Relaxed crystal structures

Cu2Al2SeS3 (C2), relaxed in r2SCANh:
{"group": "C2", "cell": {"a": 11.853, "b": 5.37, "c": 5.38, "beta": 116.66}, "sites": [["Cu", "4c", 0.1321, 0, 0.8677], ["Al", "4c", 0.1273, 0.5203, 0.3832], ["Se", "2a", 0, 0.2637, 0], ["S", "2b", 0, 0.7554, 0.5], ["S", "4c", 0.2501, 0.2654, 0.739]]}

Cu2CdGeTe3S (Cm), relaxed in r2SCANh:
{"group": "Cm", "cell": {"a": 8.468, "b": 8.521, "c": 7.112, "beta": 125.48}, "sites": [["Cu", "4b", 0, 0.2239, 0], ["Cd", "2a", 0.4717, 0, 0.4593], ["Ge", "2a", 0.0055, 0, 0.4662], ["Te", "2a", 0.6261, 0, 0.1937], ["Te", "4b", 0.1292, 0.2362, 0.7494], ["S", "2a", 0.0959, 0, 0.2187]]}

BaYCuS3 (Cmcm), relaxed in r2SCANh:
{"group": "Cmcm", "cell": {"a": 4.016, "b": 13.517, "c": 10.234}, "sites": [["Ba", "4c", 0, 0.2557, 0.25], ["Y", "4a", 0, 0, 0], ["Cu", "4c", 0, 0.532, 0.25], ["S", "4c", 0, 0.9342, 0.25], ["S", "8f", 0, 0.3688, 0.5638]]}

Cu2SnSeS2 (Cmc21), relaxed in r2SCANh:
{"group": "Cmc2_1", "cell": {"a": 11.62, "b": 6.73, "c": 6.452}, "sites": [["Cu", "8b", 0.1798, 0.155, 0], ["Sn", "4a", 0, 0.3105, 0.4652], ["Se", "4a", 0, 0.3137, 0.8699], ["S", "8b", 0.1758, 0.1574, 0.3559]]}

Cu2SnSeS2 (Cc), relaxed in r2SCANh:
{"group": "Cc", "cell": {"a": 6.749, "b": 11.688, "c": 6.772, "beta": 109.44}, "sites": [["Cu", "4a", 0.371, 0.2639, 0.616], ["Cu", "4a", 0.4141, 0.4184, 0.1165], ["Sn", "4a", 0.3653, 0.0953, 0.0867], ["Se", "4a", 0.021, 0.4073, -0.007], ["S", "4a", 0.9893, 0.0836, 0.9739], ["S", "4a", 0.5134, 0.2591, 0.9743]]}

CuHg2BS4 (I-42m), relaxed in r2SCANh:
{"group": "I-42m", "cell": {"a": 5.333, "c": 10.924}, "sites": [["Cu", "2a", 0, 0, 0], ["B", "2b", 0, 0, 0.5], ["Hg", "4d", 0, 0.5, 0.25], ["S", "8i", 0.2824, 0.2824, 0.0961]]}

CuIn3Sb2Te2 (Fmm2), relaxed in r2SCANh:
{"group": "Fmm2", "cell": {"a": 9.067, "b": 9.089, "c": 12.705}, "sites": [["Cu", "4a", 0, 0, 0], ["In", "4a", 0, 0, 0.4807], ["In", "8b", 0.25, 0.25, 0.254], ["Te", "8d", 0.2388, 0, 0.1143], ["Sb", "8c", 0, 0.2262, 0.8811]]}
